Relaxed surfaces of KLaSb2Cu2S6 (Pmn21)

Miller indices refer to the conventional cell with roughly a = 4.0 Å, b = 11.7 Å, c = 11.5 Å. A slab's termination, or an adsorbate's site, needn't be the most stable one. Unless it was free, the lattice is the bulk crystal's, which may come from another functional.

A (120) slab (12 Cu, 6 K, 6 La, 36 S and 12 Sb atoms), relaxed in r2SCAN+rVV10 with the first 32 atoms held:
72
Lattice="11.484 0 0 0 14.2395 0 0 0 25.2201" pbc="T T F"
K 0.011 3.936 10.622
La 5.721 11.094 10.648
S 0.673 11.398 10.847
S 10.896 0.737 10.86
S 5.154 4.647 11.09
S 6.415 8.225 11.103
K 5.753 1.447 11.328
La 11.463 8.529 11.302
S 2.464 2.469 12
Sb 7.941 6.045 12.011
Cu 8.27 9.548 11.974
S 3.492 9.596 12.005
S 3.895 13.12 11.981
Sb 9.425 13.196 12.032
Cu 8.795 2.6 12.087
S 1.498 6.233 12.135
Cu 3.053 0.63 13.133
S 7.24 11.237 13.085
S 8.206 0.762 13.22
Sb 3.683 4.274 13.189
S 9.637 4.35 13.239
Cu 2.528 7.922 13.247
S 9.234 7.873 13.215
Sb 2.199 11.425 13.209
K 0.011 1.783 13.893
La 5.721 8.941 13.918
S 0.673 9.244 14.118
S 10.896 12.823 14.13
S 5.154 2.493 14.361
S 6.415 6.072 14.373
La 11.463 6.375 14.573
K 5.753 13.534 14.598
K 5.463 3.601 7.819
S 5.309 6.672 7.94
S 6.381 10.271 8.008
La 0.309 10.784 8.33
S 2.5 4.542 8.626
S 3.317 11.667 8.582
S 4.065 1.02 8.739
Sb 7.227 8.075 8.667
S 1.382 8.448 8.837
Sb 9.375 0.837 8.937
Cu 8.149 11.431 8.873
S 7.616 13.483 9.423
Cu 8.766 4.624 9.575
Cu 3.038 2.707 9.809
S 8.016 2.692 9.836
Sb 3.635 6.3 9.8
S 9.428 9.897 9.8
Sb 2.605 13.707 9.793
Cu 2.613 10.032 9.998
S 9.668 6.453 10.067
Cu 8.355 7.438 15.222
S 3.926 11.017 15.153
S 2.274 0.538 15.384
Cu 8.78 0.523 15.411
Sb 8.347 3.762 15.427
S 3.686 7.572 15.42
Sb 9.377 11.169 15.42
Cu 3.024 12.846 15.645
S 1.874 3.987 15.797
Sb 3.633 2.394 16.283
Cu 2.407 6.039 16.347
S 7.124 9.021 16.383
S 9.807 2.21 16.481
S 9.059 5.803 16.638
Sb 1.485 9.395 16.553
S 8.242 12.927 16.594
La 6.051 6.686 16.89
S 0.639 7.199 17.212
S 11.051 10.798 17.28
K 11.205 13.869 17.401

A (120) slab with CO added as an adsorbate (1 C, 12 Cu, 6 K, 6 La, 1 O, 36 S and 12 Sb atoms), relaxed in r2SCAN+rVV10 with the first 36 atoms held:
74
Lattice="11.484 0 0 0 14.2395 0 0 0 25.2201" pbc="T T F"
K 5.463 3.601 6.569
S 5.309 6.672 6.69
S 6.381 10.271 6.758
La 0.309 10.784 7.08
S 3.317 11.667 7.332
S 2.5 4.542 7.376
Sb 7.227 8.075 7.417
S 4.065 1.02 7.489
S 1.382 8.448 7.587
Cu 8.149 11.431 7.623
Sb 9.375 0.837 7.687
S 7.616 13.483 8.173
Cu 8.766 4.624 8.325
S 9.428 9.897 8.55
Sb 2.605 13.707 8.543
Cu 3.038 2.707 8.559
S 8.016 2.692 8.586
Sb 3.635 6.3 8.55
Cu 2.613 10.032 8.748
S 9.668 6.453 8.817
K 0.011 3.936 9.372
La 5.721 11.094 9.398
S 10.896 0.737 9.61
S 0.673 11.398 9.597
S 5.154 4.647 9.84
S 6.415 8.225 9.853
K 5.753 1.447 10.078
La 11.463 8.529 10.052
S 2.464 2.469 10.75
Cu 8.27 9.548 10.724
S 3.895 13.12 10.731
Cu 8.795 2.6 10.837
Sb 7.941 6.045 10.761
S 3.492 9.596 10.755
Sb 9.425 13.196 10.782
S 1.498 6.233 10.885
S 7.272 11.297 11.726
Sb 3.576 4.442 11.794
Sb 2.241 11.429 11.948
Cu 2.981 0.595 11.975
S 8.184 0.766 11.971
S 9.628 4.303 12.023
S 9.251 7.899 11.979
Cu 2.533 7.848 12.142
K 11.415 1.865 12.595
S 6.29 6.237 12.848
La 5.641 9.066 12.772
S 10.954 12.886 12.783
S 0.728 9.187 13.015
S 5.028 2.639 13.281
La 11.336 6.357 13.498
K 5.987 13.481 13.522
Cu 8.248 7.49 13.928
S 3.905 11.102 13.985
Cu 8.84 0.562 14.141
Sb 8.306 3.735 14.148
S 3.593 7.456 14.147
S 2.126 0.627 14.154
Sb 9.545 11.223 14.164
S 1.717 4.184 14.299
Cu 3.036 12.993 14.289
Sb 3.397 2.564 15.033
S 6.983 8.909 15.222
S 9.778 2.259 15.264
S 8.948 5.829 15.325
Sb 1.593 9.364 15.374
S 8.417 12.959 15.377
La 5.941 6.482 15.473
Cu 2.48 6.006 15.573
S 11.223 10.923 15.992
S 0.578 7.234 16.098
K 11.252 13.977 16.263
C 3.242 5.548 17.142
O 3.508 5.322 18.232

A (120) slab with CO added as an adsorbate (1 C, 12 Cu, 6 K, 6 La, 1 O, 36 S and 12 Sb atoms), relaxed in r2SCAN+rVV10 with the first 36 atoms held:
74
Lattice="11.484 0 0 0 14.2395 0 0 0 25.2201" pbc="T T F"
K 5.463 3.601 6.569
S 5.309 6.672 6.69
S 6.381 10.271 6.758
La 0.309 10.784 7.08
S 3.317 11.667 7.332
S 2.5 4.542 7.376
Sb 7.227 8.075 7.417
S 4.065 1.02 7.489
S 1.382 8.448 7.587
Cu 8.149 11.431 7.623
Sb 9.375 0.837 7.687
S 7.616 13.483 8.173
Cu 8.766 4.624 8.325
S 9.428 9.897 8.55
Sb 2.605 13.707 8.543
Cu 3.038 2.707 8.559
S 8.016 2.692 8.586
Sb 3.635 6.3 8.55
Cu 2.613 10.032 8.748
S 9.668 6.453 8.817
K 0.011 3.936 9.372
La 5.721 11.094 9.398
S 10.896 0.737 9.61
S 0.673 11.398 9.597
S 5.154 4.647 9.84
S 6.415 8.225 9.853
K 5.753 1.447 10.078
La 11.463 8.529 10.052
S 2.464 2.469 10.75
Cu 8.27 9.548 10.724
S 3.895 13.12 10.731
Cu 8.795 2.6 10.837
Sb 7.941 6.045 10.761
S 3.492 9.596 10.755
Sb 9.425 13.196 10.782
S 1.498 6.233 10.885
S 7.269 11.292 11.729
Sb 3.581 4.441 11.793
Sb 2.236 11.427 11.95
Cu 2.97 0.59 11.966
S 8.18 0.766 11.969
S 9.624 4.304 12.019
S 9.261 7.902 11.967
Cu 2.541 7.833 12.164
K 11.403 1.864 12.596
La 5.638 9.068 12.776
S 10.95 12.889 12.78
S 6.302 6.254 12.862
S 0.74 9.189 13.007
S 5.013 2.645 13.3
La 11.331 6.351 13.481
K 5.981 13.478 13.522
Cu 8.269 7.507 13.915
S 3.902 11.094 13.99
S 2.114 0.612 14.137
Cu 8.825 0.563 14.142
Sb 8.296 3.737 14.143
S 3.585 7.436 14.191
Sb 9.543 11.222 14.163
S 1.672 4.171 14.289
Cu 3.026 12.981 14.303
Sb 3.362 2.557 15.031
S 7.031 8.956 15.203
S 9.761 2.259 15.267
S 8.953 5.835 15.315
Sb 1.588 9.356 15.371
S 8.414 12.956 15.377
La 6.009 6.529 15.506
Cu 2.419 5.974 15.599
S 11.23 10.931 15.985
S 0.534 7.243 16.074
K 11.247 13.981 16.25
C 3.452 5.594 17.015
O 4.306 5.593 17.795

A (120) slab (12 Cu, 6 K, 6 La, 36 S and 12 Sb atoms), relaxed in r2SCAN+rVV10 with the first 36 atoms held:
72
Lattice="11.484 0 0 0 14.2395 0 0 0 25.2201" pbc="T T F"
K 5.463 3.601 6.569
S 5.309 6.672 6.69
S 6.381 10.271 6.758
La 0.309 10.784 7.08
S 3.317 11.667 7.332
S 2.5 4.542 7.376
Sb 7.227 8.075 7.417
S 4.065 1.02 7.489
S 1.382 8.448 7.587
Cu 8.149 11.431 7.623
Sb 9.375 0.837 7.687
S 7.616 13.483 8.173
Cu 8.766 4.624 8.325
S 9.428 9.897 8.55
Sb 2.605 13.707 8.543
Cu 3.038 2.707 8.559
S 8.016 2.692 8.586
Sb 3.635 6.3 8.55
Cu 2.613 10.032 8.748
S 9.668 6.453 8.817
K 0.011 3.936 9.372
La 5.721 11.094 9.398
S 10.896 0.737 9.61
S 0.673 11.398 9.597
S 5.154 4.647 9.84
S 6.415 8.225 9.853
K 5.753 1.447 10.078
La 11.463 8.529 10.052
S 2.464 2.469 10.75
Cu 8.27 9.548 10.724
S 3.895 13.12 10.731
Cu 8.795 2.6 10.837
Sb 7.941 6.045 10.761
S 3.492 9.596 10.755
Sb 9.425 13.196 10.782
S 1.498 6.233 10.885
S 7.285 11.309 11.716
Sb 3.59 4.419 11.8
Cu 3.003 0.603 11.983
S 8.182 0.765 11.964
S 9.614 4.289 12.026
S 9.246 7.91 11.967
Sb 2.248 11.42 11.959
Cu 2.54 7.811 12.221
K 11.426 1.854 12.611
La 5.665 9.081 12.762
S 10.949 12.886 12.793
S 6.307 6.24 12.871
S 0.74 9.182 13.012
S 5.06 2.597 13.179
La 11.258 6.347 13.451
K 5.98 13.485 13.49
Cu 8.26 7.491 13.915
S 3.919 11.103 13.975
Cu 8.818 0.571 14.136
S 2.166 0.633 14.177
Sb 8.278 3.729 14.151
S 3.699 7.565 14.239
Sb 9.508 11.226 14.158
Cu 3.056 12.993 14.287
S 1.735 4.095 14.363
Sb 3.499 2.548 15.011
Cu 2.291 6.1 15.092
S 7.065 8.966 15.2
S 9.751 2.26 15.273
S 8.95 5.827 15.324
Sb 1.518 9.387 15.399
S 8.386 12.968 15.368
La 6.01 6.556 15.506
S 0.566 7.228 16.048
S 11.142 10.915 16.025
K 11.253 13.975 16.217

A (120) slab (12 Cu, 6 K, 6 La, 36 S and 12 Sb atoms), relaxed in HSE06+D4 with the first 36 atoms held:
72
Lattice="11.484 0 0 0 14.2395 0 0 0 25.2201" pbc="T T F"
K 5.463 3.601 6.569
S 5.309 6.672 6.69
S 6.381 10.271 6.758
La 0.309 10.784 7.08
S 3.317 11.667 7.332
S 2.5 4.542 7.376
Sb 7.227 8.075 7.417
S 4.065 1.02 7.489
S 1.382 8.448 7.587
Cu 8.149 11.431 7.623
Sb 9.375 0.837 7.687
S 7.616 13.483 8.173
Cu 8.766 4.624 8.325
S 9.428 9.897 8.55
Sb 2.605 13.707 8.543
Cu 3.038 2.707 8.559
S 8.016 2.692 8.586
Sb 3.635 6.3 8.55
Cu 2.613 10.032 8.748
S 9.668 6.453 8.817
K 0.011 3.936 9.372
La 5.721 11.094 9.398
S 10.896 0.737 9.61
S 0.673 11.398 9.597
S 5.154 4.647 9.84
S 6.415 8.225 9.853
K 5.753 1.447 10.078
La 11.463 8.529 10.052
S 2.464 2.469 10.75
Cu 8.27 9.548 10.724
S 3.895 13.12 10.731
Cu 8.795 2.6 10.837
Sb 7.941 6.045 10.761
S 3.492 9.596 10.755
Sb 9.425 13.196 10.782
S 1.498 6.233 10.885
S 7.249 11.306 11.708
Sb 3.598 4.406 11.778
S 8.158 0.734 11.933
S 9.273 7.872 11.924
Sb 2.267 11.41 11.914
Cu 3.013 0.628 12.007
S 9.616 4.316 12.019
Cu 2.588 7.801 12.199
K 11.438 1.856 12.602
La 5.664 9.073 12.729
S 6.309 6.25 12.845
S 10.949 12.888 12.756
S 0.712 9.18 12.954
S 5.032 2.609 13.171
La 11.287 6.344 13.395
K 5.996 13.446 13.503
Cu 8.319 7.551 13.905
S 3.904 11.094 13.901
Cu 8.827 0.535 14.118
Sb 8.274 3.759 14.096
Sb 9.55 11.221 14.098
S 2.155 0.633 14.224
S 3.731 7.552 14.236
S 1.711 4.096 14.253
Cu 3.06 12.978 14.374
Sb 3.448 2.576 14.973
Cu 2.285 6.088 15.087
S 9.741 2.291 15.208
S 7.057 9.004 15.153
S 8.954 5.813 15.285
Sb 1.526 9.37 15.3
S 8.403 12.907 15.344
La 6.058 6.601 15.471
S 11.194 10.942 15.929
S 0.522 7.258 15.974
K 11.201 13.993 16.241

A (120) slab with CO added as an adsorbate (1 C, 12 Cu, 6 K, 6 La, 1 O, 36 S and 12 Sb atoms), relaxed in HSE06+D4 with the first 36 atoms held:
74
Lattice="11.484 0 0 0 14.2395 0 0 0 25.2201" pbc="T T F"
K 5.463 3.601 6.569
S 5.309 6.672 6.69
S 6.381 10.271 6.758
La 0.309 10.784 7.08
S 3.317 11.667 7.332
S 2.5 4.542 7.376
Sb 7.227 8.075 7.417
S 4.065 1.02 7.489
S 1.382 8.448 7.587
Cu 8.149 11.431 7.623
Sb 9.375 0.837 7.687
S 7.616 13.483 8.173
Cu 8.766 4.624 8.325
S 9.428 9.897 8.55
Sb 2.605 13.707 8.543
Cu 3.038 2.707 8.559
S 8.016 2.692 8.586
Sb 3.635 6.3 8.55
Cu 2.613 10.032 8.748
S 9.668 6.453 8.817
K 0.011 3.936 9.372
La 5.721 11.094 9.398
S 10.896 0.737 9.61
S 0.673 11.398 9.597
S 5.154 4.647 9.84
S 6.415 8.225 9.853
K 5.753 1.447 10.078
La 11.463 8.529 10.052
S 2.464 2.469 10.75
Cu 8.27 9.548 10.724
S 3.895 13.12 10.731
Cu 8.795 2.6 10.837
Sb 7.941 6.045 10.761
S 3.492 9.596 10.755
Sb 9.425 13.196 10.782
S 1.498 6.233 10.885
S 7.238 11.296 11.719
Sb 3.584 4.429 11.773
S 8.162 0.735 11.942
S 9.274 7.861 11.94
Sb 2.258 11.414 11.904
Cu 2.983 0.615 11.993
S 9.629 4.331 12.017
Cu 2.58 7.831 12.127
K 11.423 1.873 12.588
La 5.64 9.065 12.745
S 10.953 12.887 12.746
S 6.276 6.249 12.805
S 0.705 9.184 12.961
S 5.006 2.667 13.273
La 11.355 6.352 13.44
K 6.004 13.445 13.538
Cu 8.292 7.546 13.918
S 3.891 11.097 13.909
Cu 8.854 0.527 14.123
Sb 8.296 3.759 14.091
S 3.627 7.449 14.146
Sb 9.589 11.222 14.111
S 2.115 0.628 14.185
S 1.697 4.181 14.225
Cu 3.031 12.979 14.375
Sb 3.356 2.584 14.994
S 9.766 2.291 15.204
S 6.962 8.928 15.188
S 8.937 5.809 15.288
Sb 1.596 9.352 15.28
La 5.97 6.502 15.419
S 8.435 12.901 15.357
Cu 2.444 6.015 15.529
S 11.29 10.977 15.894
S 0.523 7.275 16.013
K 11.203 14.013 16.283
C 3.059 5.502 17.178
O 3.174 5.234 18.273
